Relaxed structures from a DFT study of these cases:
- a Si dangling bond (backed by two Si and one Ge) with added F near the interface of HfO2/SiO2 on Si0.5Ge0.5(001) strained to Si
- a Si dangling bond (backed by two Si and one Ge) near the interface of HfO2/SiO2 on Si0.5Ge0.5(001) strained to Si

They can include metastable forms and reference structures, such as a clean host or a free molecule. Learned potentials proposed many of the starting structures, and made any amorphous part.

A periodic cell (FGe40H3Hf33O130Si82, charge -1, net moment 1 μB), relaxed in r2SCAN:
289
Lattice="10.8885 0 0 0 10.8885 0 1.0953 -0.3708 38.3968" pbc="T T T"
O 8.281 8.119 0.035
Si 9.438 9.258 0.143
Si 4.012 3.846 0.168
Si 1.945 7.038 0.248
Si 4.008 9.423 0.24
Si 1.574 1.727 0.272
Si 7.189 6.957 0.345
Si 7.46 1.793 0.434
Si 9.09 3.601 0.443
Si 0.171 8.09 1.44
Si 2.801 0.078 1.503
Si 5.617 2.731 1.546
Ge 5.574 8.205 1.537
Si 8.448 0.026 1.576
Si 2.998 5.471 1.582
Ge 10.935 2.778 1.679
Si 8.279 5.399 1.682
Si 4.22 1.369 2.918
Si 9.728 6.778 2.943
Ge 1.501 9.503 2.889
Ge 1.52 4.182 2.986
Ge 4.287 6.821 3.038
Ge 6.983 9.587 2.951
Ge 9.719 1.303 3.116
Ge 6.896 4.077 3.066
Si 2.88 2.73 4.316
Si 8.348 8.154 4.305
Si 5.547 0.011 4.351
Si 8.321 2.721 4.422
Si 0.134 5.478 4.415
Si 2.881 8.205 4.353
Ge 5.6 5.463 4.51
Ge 0.218 10.822 4.464
Ge 6.94 1.348 5.768
Ge 1.574 1.398 5.817
Ge 4.154 4.068 5.816
Si 9.68 4.087 5.794
Ge 1.537 6.83 5.77
Ge 7.028 6.861 5.837
Si 4.219 9.538 5.768
Ge 9.634 9.485 5.804
Si 2.909 0.002 7.203
Si 8.308 0.01 7.182
Ge 5.577 2.714 7.21
Si 11.013 2.726 7.193
Si 8.358 5.435 7.212
Si 2.861 5.48 7.21
Ge 11.038 8.148 7.226
Si 5.553 8.183 7.18
Si 9.651 1.362 8.572
Ge 1.514 4.091 8.589
Ge 6.954 4.108 8.62
Si 4.227 6.808 8.591
Ge 6.941 9.535 8.566
Ge 1.519 9.555 8.622
Ge 4.222 1.353 8.654
Ge 9.666 6.793 8.662
Si 10.948 -0.012 9.977
Si 8.297 2.687 9.987
Si 2.899 2.781 10.012
Si 5.547 5.45 10.008
Si 2.904 8.17 9.988
Si 8.269 8.187 9.989
Ge 5.622 -0.005 10.069
Ge 11.066 5.438 10.079
Ge 1.518 1.331 11.28
Ge 9.604 4.053 11.404
Ge 6.921 6.819 11.398
Si 9.543 9.563 11.387
Ge 6.977 1.385 11.519
Si 4.237 4.117 11.454
Ge 1.572 6.863 11.462
Ge 4.269 9.463 11.46
Si 2.893 0.024 12.705
Ge 11.023 2.64 12.726
Si 10.898 8.201 12.688
Si 8.271 5.463 12.787
Si 5.548 2.734 12.882
Si 3.001 5.551 12.871
Si 8.246 -0.064 12.959
Ge 5.613 8.12 12.991
Ge 1.534 4.108 14
Ge 1.311 9.679 13.973
Si 9.637 6.841 14.128
Si 4.201 1.284 14.199
Ge 9.676 1.306 14.263
Ge 6.946 4.11 14.258
Ge 4.198 6.871 14.525
Ge 6.919 9.529 14.558
O 2.024 8.416 15.037
Si 10.873 5.263 15.313
Si 2.605 2.541 15.359
Si 8.667 3.03 15.459
Si 0.459 0.267 15.575
Si 5.898 5.729 15.638
Si 4.893 10.402 15.658
Si 8.244 7.838 15.775
O 1.494 1.479 15.927
O 9.788 4.151 15.922
O 7.109 6.722 16.129
Si 3.223 8.63 16.185
H 0.718 5.91 16.419
O 3.104 3.322 16.702
O 8.103 2.311 16.811
O 11.219 10.336 16.983
F 5.326 0.18 17.072
O 5.249 5.255 17.055
O 9.006 8.076 17.229
Si 1.45 9.392 17.786
Si 2.633 3.374 18.245
O 10.092 5.916 18.331
Si 7.912 2.706 18.357
O 1.113 3.976 18.366
O 11.376 8.218 18.442
O 6.494 3.466 18.495
Si 5.353 4.606 18.503
Si 9.916 7.524 18.463
O 9.286 3.469 18.813
O 2.713 1.89 18.86
Si 10.56 4.492 18.95
O 3.841 4.206 18.97
O 2.04 10.23 19.073
O 7.666 1.396 19.242
O 5.945 5.608 19.643
Si 2.129 0.76 19.832
O 9.158 7.795 19.921
O 0.622 1.281 20.208
O 6.753 10.052 20.306
O 10.796 4.715 20.532
Si 7.628 0.519 20.574
O 9.204 0.209 20.872
Si 6.434 5.18 21.129
O 2.999 0.628 21.192
Si 10.479 1.025 21.394
O 7.886 4.534 21.402
Si 9.282 7.995 21.524
Hf 6.065 8.781 21.61
O 5.342 4.141 21.774
O 7.116 1.233 21.93
O 6.429 6.645 21.852
O 3.322 5.763 21.996
O 10.42 8.961 21.975
Hf 9.784 4.465 22.131
O 10.108 2.411 22.238
O 4.213 8.238 22.23
O 7.921 8.546 22.346
O 9.391 6.574 22.372
O 2.887 3.162 22.504
Si 3.946 4.366 22.521
O 1.614 7.697 22.492
O 11.184 0.299 22.667
Si 3.079 7.188 22.703
O 5.493 10.257 22.886
Hf 3.184 1.047 23.099
O 11.35 4.821 23.47
Hf 0.77 9.243 23.466
Hf 7.652 6.631 23.635
O 2.669 9.963 23.614
Hf 6.637 0.862 23.82
O 4.949 1.949 23.886
O 1.656 1.832 24.093
O 6.533 5.007 24.15
O 3.906 4.597 24.182
Hf 10.502 1.553 24.277
O 8.469 1.985 24.319
O 8.922 4.872 24.27
O 3.413 7.204 24.38
O 5.953 7.613 24.371
Hf 4.518 9.194 24.436
Hf 1.906 3.843 24.502
O 11.526 7.836 24.999
Hf 10.492 6.039 25.053
O 8.792 7.455 25.101
O 10.693 10.611 25.056
O 6.282 10.163 25.204
Hf 7.568 3.61 25.333
Hf 5.106 5.929 25.308
O 3.774 0.348 25.395
O 11.048 3.087 25.587
O 6.635 1.683 25.849
O 1.439 5.489 25.796
Hf 4.597 2.204 26.028
O 2.775 3.024 26.234
O 5.652 4.018 26.264
Hf 2.223 7.325 26.337
O 3.779 8.782 26.349
O 6.757 6.284 26.654
O 3.823 6.028 26.835
O 8.664 9.772 26.838
O 9.842 5.999 26.927
Hf 6.885 -0.232 27.061
Hf 8.358 7.59 27.094
Hf 10.584 10.425 27.108
O 1.512 0.781 27.174
O 8.054 3.763 27.23
O 1.344 9.129 27.195
Hf 3.084 10.483 27.223
O 9.978 1.455 27.357
Hf 0.995 2.721 27.477
O 4.749 0.912 27.676
O 6.545 8.839 27.875
Hf 6.564 4.921 28.211
O 10.033 7.949 28.337
O 2.006 6.912 28.397
O 7.318 1.143 28.505
O 10.443 3.919 28.525
O 2.287 3.8 28.645
Hf 8.931 2.5 28.698
O 4.953 3.688 28.787
Hf 3.439 5.474 28.817
O 8.079 6.176 28.87
Hf 10.009 5.86 29.068
O 5.28 6.401 29.171
O 2.828 9.728 29.195
O 10.672 10.338 29.194
Hf 0.889 8.516 29.301
Hf 5.646 1.887 29.52
O 0.97 1.872 29.669
O 7.347 3.47 29.724
Hf 5.812 8.342 29.702
O 5.463 10.503 29.989
O 3.775 1.518 30.213
O 11.118 6.94 30.435
Hf 2.401 2.976 30.52
O 9.325 1.883 30.594
O 2.955 5.12 30.704
O 7.425 8.207 30.682
Hf 3.66 10.375 30.844
Hf 10.944 0.493 30.904
O 9.578 4.671 31.055
O 4.455 8.481 31.21
O 0.958 9.364 31.211
O 5.889 2.515 31.56
Hf 7.97 3.246 31.713
O 1.989 0.86 31.918
O 1.095 3.694 31.969
Si 10.614 4.507 32.274
Si 7.75 8.402 32.252
O 3.537 3.382 32.393
O 7.112 4.93 32.391
O 9.209 7.838 32.516
Hf 11.202 7.873 32.466
O 9.92 0.094 32.595
O 2.43 7.218 32.577
O 7.502 9.95 32.625
Si 4.869 2.606 32.836
Hf 2.55 5.188 32.778
O 7.842 1.703 32.938
O 11.271 5.816 32.942
O 3.25 9.84 33.019
O 6.539 7.59 33.069
Si 8.445 0.245 33.237
O 4.299 1.118 33.198
Si 2.785 0.478 33.309
O 4.759 5.946 33.254
Hf 4.092 7.955 33.277
O 9.793 3.583 33.368
Si 6.409 5.938 33.405
O 5.465 3.325 34.173
O 11.215 8.725 34.257
O 1.95 0.776 34.62
O 2.475 5.198 34.737
O 7.211 5.835 34.821
O 8.29 0.065 34.859
Si 10.005 3.43 35.034
O 3.451 7.611 35.133
O 11.53 2.876 35.375
O 3.505 2.535 35.639
O 8.803 2.509 35.559
O 9.669 4.913 35.564
O 9.281 7.461 35.559
Si 5.132 2.795 35.701
Si 10.777 8.136 35.69
O 6.213 1.562 35.819
Si 1.976 1.948 35.754
Si 8.514 6.051 35.783
Si 2.471 6.45 35.761
Si 7.826 1.24 35.869
O 11.85 6.977 36.034
O 10.829 9.205 36.941
O 5.457 3.784 36.956
O 1.877 1.243 37.206
O 2.881 5.875 37.224
O 7.901 5.949 37.281
O 8.153 0.778 37.368
H 5.707 9.602 37.392
H 10.653 3.635 37.499
O 3.98 7.937 38.209
O 3.917 2.366 38.389

A periodic cell (FGe40H3Hf33O130Si82), relaxed in r2SCAN:
289
Lattice="10.8885 0 0 0 10.8885 0 1.0953 -0.3708 38.3968" pbc="T T T"
O 2.847 2.746 0.004
O 8.31 8.124 0.05
Si 9.462 9.268 0.137
Si 4.036 3.858 0.16
Si 1.971 7.05 0.239
Si 4.035 9.435 0.227
Si 1.595 1.738 0.267
Si 7.213 6.965 0.343
Si 7.486 1.806 0.424
Si 9.119 3.615 0.434
Si 0.203 8.104 1.436
Si 2.831 0.09 1.494
Si 5.647 2.747 1.54
Ge 5.601 8.222 1.529
Si 8.477 0.042 1.568
Si 3.027 5.486 1.575
Ge 0.073 2.794 1.674
Si 8.307 5.408 1.679
Si 4.252 1.38 2.909
Si 9.76 6.789 2.935
Ge 1.538 9.514 2.884
Ge 7.014 9.601 2.941
Ge 1.551 4.196 2.977
Ge 4.316 6.839 3.029
Ge 9.749 1.318 3.107
Ge 6.927 4.088 3.064
Si 5.583 0.024 4.343
Si 2.914 2.744 4.304
Si 8.383 8.17 4.293
Si 8.356 2.734 4.418
Si 0.169 5.491 4.407
Si 2.92 8.223 4.355
Ge 5.633 5.483 4.496
Ge 0.255 10.838 4.451
Ge 1.612 1.41 5.803
Ge 6.976 1.36 5.761
Ge 4.186 4.09 5.799
Si 9.72 4.098 5.789
Ge 1.567 6.847 5.76
Ge 7.065 6.876 5.823
Ge 9.671 9.503 5.789
Si 4.27 9.552 5.773
Si 2.952 0.021 7.191
Si 8.351 0.026 7.171
Ge 5.615 2.742 7.186
Si 11.057 2.734 7.184
Si 2.899 5.503 7.194
Si 8.394 5.453 7.196
Si 5.614 8.2 7.188
Ge 11.07 8.166 7.214
Ge 4.267 1.385 8.631
Si 9.696 1.368 8.565
Ge 1.553 4.114 8.571
Ge 6.997 4.121 8.603
Si 4.273 6.821 8.58
Ge 9.695 6.808 8.649
Ge 7.02 9.546 8.582
Ge 1.567 9.565 8.6
Ge 5.679 0.031 10.033
Si 11.004 -0.008 9.961
Si 8.345 2.706 9.969
Si 2.947 2.814 9.991
Si 5.598 5.468 9.995
Si 2.945 8.179 9.972
Si 8.356 8.207 10.033
Ge 11.081 5.442 10.057
Ge 1.545 1.381 11.234
Si 4.301 4.127 11.441
Ge 9.622 4.077 11.409
Ge 6.97 6.825 11.399
Ge 1.592 6.86 11.422
Ge 4.297 9.527 11.403
Si 9.687 9.551 11.44
Ge 7.039 1.397 11.496
Si 2.92 0.091 12.64
Ge 11.046 2.65 12.705
Si 2.975 5.515 12.815
Si 8.301 5.476 12.82
Si 11.056 8.195 12.798
Si 8.343 -0.042 12.911
Si 5.628 2.76 12.869
Ge 5.659 8.194 12.919
Ge 1.558 4.077 14.015
Ge 1.619 9.609 14.036
Si 4.249 1.324 14.139
Si 9.7 6.823 14.163
Ge 9.752 1.291 14.255
Ge 6.971 4.124 14.316
Ge 4.208 6.873 14.375
Ge 7.049 9.536 14.486
Si 10.906 5.224 15.349
Si 2.645 2.512 15.371
Si 0.549 0.192 15.516
Si 8.709 2.979 15.496
Si 3.26 8.778 15.526
Si 5.051 10.438 15.492
Si 5.846 5.773 15.654
Si 8.268 7.832 15.767
O 1.575 1.4 15.916
O 9.821 4.112 15.948
O 7.056 6.786 16.072
H 0.767 5.875 16.445
O 3.1 3.307 16.715
O 8.178 2.21 16.831
O 11.213 10.276 16.928
F 5.274 0.072 17.002
O 2.503 8.688 17.006
O 5.132 5.425 17.072
O 8.957 8.062 17.248
Si 1.302 9.373 17.881
O 6.502 3.565 18.235
Si 7.88 2.723 18.338
Si 2.619 3.367 18.262
O 10.061 5.901 18.321
O 1.096 3.971 18.37
Si 5.331 4.652 18.467
Si 9.817 7.492 18.513
O 11.252 8.237 18.548
O 9.259 3.462 18.814
O 2.698 1.885 18.876
O 3.843 4.199 18.959
Si 10.537 4.481 18.965
O 1.981 10.25 19.054
O 7.479 1.509 19.298
O 5.954 5.583 19.637
Si 2.099 0.766 19.858
O 9.03 7.743 19.941
O 0.601 1.297 20.226
O 6.703 10.075 20.312
O 10.769 4.722 20.537
Si 7.565 0.551 20.581
O 9.162 0.264 20.761
Si 6.418 5.19 21.141
O 2.97 0.599 21.203
Si 10.42 1.042 21.384
O 7.866 4.535 21.396
Si 9.231 7.995 21.537
Hf 6.034 8.806 21.639
O 5.321 4.153 21.774
O 6.418 6.664 21.842
O 10.407 8.953 21.895
O 7.113 1.216 21.975
O 3.293 5.761 21.99
Hf 9.755 4.471 22.148
O 10.06 2.423 22.232
O 4.181 8.237 22.208
O 9.356 6.584 22.391
O 7.896 8.576 22.374
O 2.882 3.149 22.501
Si 3.924 4.369 22.524
O 1.584 7.696 22.476
O 11.069 0.282 22.664
Si 3.049 7.188 22.695
O 5.426 10.283 22.902
Hf 3.182 1.04 23.118
Hf 0.724 9.235 23.443
O 11.327 4.82 23.468
O 2.614 9.959 23.611
Hf 7.62 6.644 23.656
Hf 6.612 0.855 23.862
O 4.937 1.965 23.911
O 1.62 1.815 24.059
O 6.506 5.016 24.144
O 3.874 4.607 24.181
Hf 10.466 1.542 24.285
O 8.44 1.986 24.334
O 8.895 4.871 24.271
O 3.382 7.212 24.371
O 5.916 7.623 24.364
Hf 4.471 9.198 24.449
Hf 1.878 3.831 24.498
O 11.496 7.831 24.982
Hf 10.465 6.035 25.058
O 8.767 7.458 25.111
O 10.667 10.602 25.058
O 6.252 10.152 25.217
Hf 7.537 3.613 25.336
Hf 5.076 5.931 25.308
O 3.748 0.341 25.38
O 11.031 3.079 25.582
O 1.414 5.484 25.791
O 6.614 1.676 25.873
Hf 4.576 2.204 26.047
O 2.749 3.013 26.223
O 5.622 4.017 26.254
Hf 2.189 7.321 26.333
O 3.749 8.777 26.353
O 6.735 6.276 26.647
O 3.794 6.029 26.832
O 8.635 9.772 26.847
O 9.823 5.997 26.932
Hf 6.85 -0.242 27.082
Hf 8.332 7.589 27.107
Hf 10.554 10.422 27.112
O 1.487 0.778 27.171
O 8.03 3.76 27.229
O 1.313 9.121 27.191
Hf 3.052 10.477 27.226
O 9.956 1.455 27.355
Hf 0.971 2.717 27.48
O 4.724 0.89 27.675
O 6.527 8.817 27.88
Hf 6.542 4.917 28.214
O 10.006 7.947 28.343
O 1.976 6.905 28.394
O 7.299 1.135 28.515
O 10.423 3.916 28.525
O 2.274 3.793 28.641
Hf 8.909 2.497 28.7
O 4.938 3.667 28.773
Hf 3.411 5.474 28.814
O 8.056 6.174 28.871
Hf 9.988 5.856 29.074
O 5.257 6.388 29.17
O 2.802 9.723 29.189
O 10.652 10.336 29.197
Hf 0.865 8.514 29.301
Hf 5.631 1.882 29.527
O 0.957 1.869 29.668
O 7.331 3.471 29.726
Hf 5.799 8.327 29.71
O 5.443 10.485 29.982
O 3.762 1.508 30.218
O 11.1 6.939 30.437
Hf 2.389 2.97 30.521
O 9.31 1.883 30.595
O 2.939 5.115 30.702
O 7.414 8.202 30.69
Hf 3.639 10.363 30.84
Hf 10.931 0.492 30.907
O 9.567 4.669 31.057
O 4.434 8.469 31.208
O 0.949 9.363 31.21
O 5.88 2.51 31.561
Hf 7.96 3.245 31.716
O 1.978 0.859 31.922
O 1.086 3.691 31.969
Si 10.606 4.505 32.274
Si 7.741 8.403 32.259
O 3.53 3.381 32.393
O 7.105 4.929 32.398
O 9.201 7.842 32.527
Hf 11.193 7.87 32.465
O 9.91 0.094 32.597
O 2.422 7.215 32.581
O 7.491 9.952 32.629
Si 4.861 2.604 32.837
Hf 2.542 5.186 32.778
O 7.833 1.705 32.946
O 11.263 5.814 32.943
O 3.244 9.839 33.017
O 6.529 7.591 33.076
Si 8.436 0.246 33.239
O 4.292 1.119 33.207
Si 2.779 0.477 33.31
O 4.753 5.944 33.26
Hf 4.085 7.953 33.277
O 9.788 3.581 33.37
Si 6.403 5.938 33.412
O 5.465 3.324 34.172
O 11.221 8.721 34.258
O 1.952 0.777 34.627
O 2.466 5.197 34.74
O 7.21 5.84 34.827
O 8.287 0.065 34.863
Si 10.006 3.432 35.033
O 3.445 7.614 35.136
O 11.53 2.877 35.382
O 3.508 2.542 35.648
O 8.806 2.513 35.568
O 9.671 4.915 35.566
O 9.284 7.467 35.568
Si 5.135 2.8 35.698
Si 10.783 8.138 35.69
O 6.215 1.567 35.83
Si 1.979 1.953 35.754
Si 8.518 6.054 35.781
Si 2.469 6.451 35.76
Si 7.828 1.243 35.87
O 11.85 6.977 36.05
O 10.841 9.214 36.939
O 5.468 3.794 36.951
O 1.889 1.252 37.213
O 2.893 5.881 37.225
O 7.914 5.956 37.287
O 8.16 0.782 37.372
H 5.736 9.614 37.382
H 10.69 3.663 37.498
O 4.009 7.946 38.206

A periodic cell (FGe40H3Hf33O130Si82), relaxed in r2SCAN:
289
Lattice="10.8885 0 0 0 10.8885 0 1.0953 -0.3708 38.3968" pbc="T T T"
O 2.799 2.768 0.013
O 8.253 8.15 0.052
Si 9.422 9.277 0.14
Si 3.998 3.867 0.168
Si 1.93 7.057 0.246
Si 3.987 9.447 0.239
Si 1.556 1.748 0.273
Si 7.172 6.976 0.343
Si 7.448 1.813 0.433
Si 9.074 3.625 0.443
Si 0.152 8.108 1.439
Si 2.784 0.103 1.505
Si 5.601 2.751 1.545
Ge 5.552 8.226 1.534
Si 8.434 0.05 1.578
Si 2.985 5.496 1.586
Ge 10.915 2.8 1.68
Si 8.261 5.422 1.684
Si 4.199 1.394 2.919
Si 9.706 6.803 2.944
Ge 1.477 9.529 2.884
Ge 6.96 9.612 2.947
Ge 1.499 4.208 2.984
Ge 4.263 6.853 3.044
Ge 9.696 1.332 3.12
Ge 6.873 4.103 3.064
Si 2.858 2.757 4.315
Si 8.325 8.181 4.303
Si 5.523 0.036 4.351
Si 8.297 2.752 4.423
Si 11 5.504 4.414
Si 2.852 8.239 4.357
Ge 0.198 -0.04 4.463
Ge 5.579 5.491 4.507
Ge 1.55 1.428 5.815
Ge 6.913 1.379 5.767
Ge 4.13 4.1 5.813
Si 9.655 4.119 5.796
Ge 1.505 6.864 5.769
Ge 7.004 6.89 5.836
Ge 9.61 9.517 5.8
Si 4.191 9.572 5.775
Si 2.884 0.043 7.211
Si 8.282 0.043 7.174
Ge 5.552 2.75 7.209
Si 10.989 2.757 7.188
Si 2.837 5.518 7.2
Si 8.331 5.468 7.215
Si 5.523 8.209 7.176
Ge 11.003 8.178 7.229
Si 9.622 1.395 8.563
Ge 1.485 4.138 8.575
Ge 6.927 4.14 8.626
Si 4.201 6.833 8.592
Ge 1.494 9.583 8.618
Ge 6.908 9.57 8.552
Ge 4.195 1.403 8.665
Ge 9.628 6.826 8.674
Si 10.918 0.02 9.961
Si 8.275 2.72 9.987
Si 2.872 2.851 10.013
Si 5.518 5.481 10.022
Si 2.879 8.194 9.985
Si 8.213 8.223 9.991
Ge 5.604 0.034 10.062
Ge 11.037 5.466 10.081
Ge 1.475 1.399 11.238
Ge 9.574 4.088 11.412
Ge 6.88 6.848 11.424
Ge 4.245 9.5 11.442
Si 9.497 9.601 11.362
Ge 6.956 1.419 11.518
Si 4.212 4.167 11.492
Ge 1.541 6.896 11.462
Si 2.867 0.098 12.627
Si 10.837 8.226 12.648
Ge 10.992 2.665 12.73
Si 8.247 5.495 12.802
Si 5.536 2.761 12.896
Si 2.939 5.59 12.914
Si 8.235 -0.023 12.954
Ge 5.587 8.187 13.014
Ge 1.251 9.77 13.83
Ge 1.507 4.106 14.027
Si 9.631 6.862 14.135
Si 4.164 1.299 14.177
Ge 9.654 1.334 14.282
Ge 6.939 4.128 14.277
Ge 4.243 6.849 14.56
Ge 6.955 9.556 14.572
O 2.053 8.502 14.826
Si 10.857 5.278 15.33
Si 2.592 2.543 15.381
Si 0.464 0.261 15.538
Si 8.653 3.048 15.488
Si 4.924 10.439 15.621
Si 5.926 5.725 15.702
Si 8.265 7.849 15.803
O 1.493 1.462 15.933
O 9.762 4.18 15.941
Si 3.206 8.641 15.98
O 7.109 6.755 16.168
H 0.717 5.939 16.419
O 3.104 3.311 16.719
O 8.097 2.303 16.822
O 11.347 10.206 16.874
F 5.253 0.187 17.068
O 5.244 5.269 17.099
O 9.051 8.079 17.237
Si 1.514 9.301 17.768
Si 2.629 3.348 18.269
O 10.099 5.889 18.321
Si 7.906 2.683 18.379
O 1.107 3.945 18.367
O 0.544 8.156 18.427
O 6.481 3.437 18.488
Si 5.351 4.583 18.541
Si 9.946 7.494 18.476
O 9.282 3.449 18.818
O 2.714 1.857 18.86
O 3.835 4.184 18.989
Si 10.558 4.468 18.966
O 2.144 10.183 18.986
O 7.662 1.364 19.244
O 5.957 5.581 19.664
Si 2.16 0.695 19.819
O 9.197 7.782 19.92
O 0.629 1.146 20.169
O 6.748 10.019 20.308
O 10.803 4.705 20.537
Si 7.627 0.483 20.581
O 9.204 0.168 20.864
O 3.015 0.567 21.18
Si 6.457 5.157 21.153
Si 10.492 0.969 21.383
O 7.906 4.498 21.397
Si 9.307 7.973 21.532
Hf 6.079 8.761 21.644
O 5.363 4.114 21.783
O 7.123 1.205 21.931
O 6.462 6.626 21.859
O 3.339 5.732 21.997
O 10.458 8.933 21.959
Hf 9.798 4.43 22.147
O 10.139 2.376 22.198
O 4.222 8.206 22.193
O 9.405 6.547 22.365
O 7.953 8.534 22.35
O 2.914 3.124 22.493
Si 3.964 4.336 22.526
O 1.631 7.664 22.498
O 11.194 0.264 22.666
Si 3.099 7.161 22.702
O 5.489 10.245 22.898
Hf 3.211 1.015 23.097
O 11.367 4.786 23.47
Hf 0.79 9.212 23.473
Hf 7.678 6.619 23.649
O 2.686 9.933 23.612
Hf 6.655 0.843 23.831
O 4.966 1.928 23.89
O 1.679 1.799 24.084
O 6.554 4.995 24.148
O 3.921 4.57 24.184
Hf 10.523 1.525 24.273
O 8.492 1.973 24.304
O 8.942 4.854 24.266
O 3.44 7.187 24.376
O 5.971 7.606 24.358
Hf 1.923 3.813 24.507
Hf 4.529 9.182 24.458
O 11.547 7.809 25.004
Hf 10.513 6.013 25.062
O 8.819 7.44 25.105
O 10.71 10.591 25.057
O 6.3 10.147 25.21
Hf 7.584 3.591 25.335
Hf 5.122 5.913 25.306
O 3.791 0.321 25.391
O 11.068 3.056 25.584
O 6.658 1.668 25.847
O 1.46 5.462 25.796
Hf 4.614 2.188 26.031
O 2.791 2.997 26.236
O 5.667 4 26.257
Hf 2.24 7.302 26.346
O 3.794 8.761 26.36
O 6.772 6.271 26.646
O 3.842 6.008 26.836
O 8.68 9.756 26.841
O 9.861 5.98 26.931
Hf 6.902 -0.248 27.072
Hf 8.376 7.576 27.101
Hf 10.598 10.409 27.115
O 1.526 0.763 27.177
O 8.069 3.75 27.229
O 1.359 9.111 27.197
Hf 3.095 10.466 27.23
O 9.991 1.439 27.363
Hf 1.007 2.702 27.485
O 4.763 0.897 27.674
O 6.563 8.821 27.88
Hf 6.578 4.91 28.211
O 10.049 7.934 28.337
O 2.02 6.892 28.4
O 7.329 1.131 28.509
O 10.457 3.904 28.528
O 2.302 3.781 28.649
Hf 8.943 2.487 28.702
O 4.968 3.676 28.782
Hf 3.455 5.454 28.822
O 8.094 6.166 28.867
Hf 10.023 5.845 29.075
O 5.295 6.387 29.173
O 2.839 9.714 29.198
O 10.684 10.322 29.197
Hf 0.904 8.502 29.305
Hf 5.657 1.877 29.523
O 0.978 1.857 29.67
O 7.358 3.46 29.724
Hf 5.822 8.329 29.706
O 5.473 10.491 29.988
O 3.785 1.508 30.215
O 11.13 6.93 30.44
Hf 2.406 2.962 30.528
O 9.334 1.873 30.599
O 2.964 5.107 30.707
O 7.436 8.199 30.686
Hf 3.671 10.366 30.847
Hf 10.951 0.48 30.91
O 9.586 4.665 31.054
O 4.464 8.472 31.214
O 0.968 9.356 31.215
O 5.896 2.509 31.563
Hf 7.977 3.239 31.716
O 1.997 0.856 31.921
O 1.1 3.688 31.973
Si 10.621 4.503 32.276
Si 7.757 8.395 32.257
O 3.541 3.374 32.399
O 7.118 4.922 32.395
O 9.216 7.83 32.524
Hf 11.208 7.866 32.469
O 9.927 0.086 32.601
O 2.437 7.212 32.581
O 7.509 9.942 32.632
Si 4.876 2.6 32.838
Hf 2.557 5.182 32.781
O 7.848 1.698 32.943
O 11.277 5.811 32.947
O 3.258 9.836 33.022
O 6.544 7.582 33.071
Si 8.451 0.239 33.241
O 4.308 1.114 33.207
Si 2.793 0.474 33.312
O 4.763 5.939 33.258
Hf 4.099 7.949 33.279
O 9.794 3.583 33.37
Si 6.412 5.931 33.406
O 5.468 3.324 34.176
O 11.221 8.723 34.26
O 1.956 0.776 34.623
O 2.474 5.198 34.743
O 7.212 5.832 34.825
O 8.291 0.065 34.866
Si 10.005 3.432 35.034
O 3.455 7.611 35.138
O 11.528 2.877 35.38
O 3.505 2.536 35.649
O 8.803 2.513 35.565
O 9.67 4.915 35.57
O 9.283 7.463 35.568
Si 5.131 2.799 35.701
Si 10.779 8.139 35.691
O 6.213 1.568 35.83
Si 1.975 1.951 35.752
Si 8.515 6.052 35.782
Si 2.472 6.453 35.761
Si 7.826 1.243 35.868
O 11.853 6.984 36.048
O 10.821 9.213 36.943
O 5.45 3.79 36.96
O 1.868 1.253 37.211
O 2.882 5.883 37.231
O 7.899 5.958 37.283
O 8.149 0.787 37.374
H 5.688 9.628 37.394
H 10.646 3.665 37.505
O 3.954 7.965 38.218
